Relaxed crystal structures

BaPdF5 (C2/c), relaxed in r2SCAN:
{"group": "C2/c", "cell": {"a": 8.853, "b": 5.747, "c": 8.896, "beta": 114.31}, "sites": [["Ba", "4e", 0, 0.4901, 0.25], ["Pd", "4a", 0, 0, 0], ["F", "4e", 0, 0.9824, 0.25], ["F", "8f", 0.1242, 0.2919, 0.5508], ["F", "8f", 0.1924, 0.194, 0.1148]]}

AgCuF5 (C2/c), relaxed in r2SCAN:
{"group": "C2/c", "cell": {"a": 7.808, "b": 7.607, "c": 7.385, "beta": 123.13}, "sites": [["Cu", "4a", 0, 0, 0], ["Ag", "4b", 0, 0.5, 0], ["F", "4e", 0, 0.0573, 0.25], ["F", "8f", 0.2881, -0.0262, 0.1687], ["F", "8f", 0.0297, 0.2398, -0.0371]]}

InZrF5 (Cmce), relaxed in r2SCAN:
{"group": "Cmce", "cell": {"a": 13.399, "b": 7.945, "c": 7.941}, "sites": [["In", "8d", 0.2719, 0, 0], ["Zr", "8f", 0, 0.1665, 0.1656], ["F", "8d", 0.0883, 0, 0], ["F", "8f", 0, 0.2884, -0.0632], ["F", "8f", 0, -0.0617, 0.2887], ["F", "16g", 0.1455, 0.2151, 0.2103]]}

LiPdF5 (C2/c), relaxed in r2SCAN:
{"group": "C2/c", "cell": {"a": 7.277, "b": 7.322, "c": 7.205, "beta": 118.97}, "sites": [["Pd", "4a", 0, 0, 0], ["Li", "4b", 0, 0.5, 0], ["F", "4e", 0, 0.0976, 0.25], ["F", "8f", 0.2977, -0.0341, 0.1533], ["F", "8f", 0.033, 0.2491, -0.0501]]}

KPdF5 (P212121), relaxed in r2SCAN:
{"group": "P2_12_12_1", "cell": {"a": 14.085, "b": 5.822, "c": 4.908}, "sites": [["K", "4a", 0.4099, 0.5822, 0.5175], ["Pd", "4a", 0.3337, 0.0982, -0.0861], ["F", "4a", 0.2525, 0.1301, 0.2453], ["F", "4a", 0.4116, 0.0885, -0.3953], ["F", "4a", 0.4193, 0.31, 0.0659], ["F", "4a", 0.4096, -0.1487, 0.0513], ["F", "4a", 0.2625, 0.3462, -0.2332]]}

KNiF5 (P212121), relaxed in r2SCAN:
{"group": "P2_12_12_1", "cell": {"a": 13.583, "b": 5.753, "c": 4.728}, "sites": [["K", "4a", 0.4093, 0.5866, 0.5306], ["Ni", "4a", 0.3323, 0.0963, -0.084], ["F", "4a", 0.2506, 0.1109, 0.2346], ["F", "4a", 0.4099, 0.0979, -0.3757], ["F", "4a", 0.4125, 0.2882, 0.0837], ["F", "4a", 0.4006, -0.1427, 0.0466], ["F", "4a", 0.2664, 0.3344, -0.2185]]}

NaNiF5 (P212121), relaxed in r2SCAN:
{"group": "P2_12_12_1", "cell": {"a": 12.846, "b": 5.277, "c": 4.748}, "sites": [["Na", "4a", 0.3996, 0.5609, 0.4915], ["Ni", "4a", 0.3403, 0.0832, -0.054], ["F", "4a", 0.2542, 0.119, 0.2585], ["F", "4a", 0.4236, 0.0696, -0.3406], ["F", "4a", 0.4331, 0.261, 0.1248], ["F", "4a", 0.3981, -0.1958, 0.0741], ["F", "4a", 0.2832, 0.3619, -0.1881]]}

AgZnF5 (C2/c), relaxed in r2SCANh:
{"group": "C2/c", "cell": {"a": 8.195, "b": 7.597, "c": 7.512, "beta": 125.24}, "sites": [["Zn", "4a", 0, 0, 0], ["Ag", "4b", 0, 0.5, 0], ["F", "4e", 0, 0.0557, 0.25], ["F", "8f", 0.3059, -0.0298, 0.19], ["F", "8f", 0.0322, 0.2581, -0.0425]]}

AgMgF5 (C2/c), relaxed in r2SCANh:
{"group": "C2/c", "cell": {"a": 8.127, "b": 7.521, "c": 7.492, "beta": 125.73}, "sites": [["Mg", "4a", 0, 0, 0], ["Ag", "4b", 0, 0.5, 0], ["F", "4e", 0, 0.0517, 0.25], ["F", "8f", 0.3039, -0.0306, 0.1883], ["F", "8f", 0.0338, 0.2576, -0.043]]}

TlPdF5 (P212121), relaxed in r2SCAN:
{"group": "P2_12_12_1", "cell": {"a": 14.563, "b": 6.024, "c": 4.96}, "sites": [["Tl", "4a", 0.409, 0.5825, 0.4988], ["Pd", "4a", 0.3312, 0.0969, -0.0834], ["F", "4a", 0.2517, 0.1232, 0.2439], ["F", "4a", 0.4078, 0.0903, -0.3874], ["F", "4a", 0.4118, 0.3022, 0.079], ["F", "4a", 0.4025, -0.1436, 0.0591], ["F", "4a", 0.2629, 0.3389, -0.23]]}
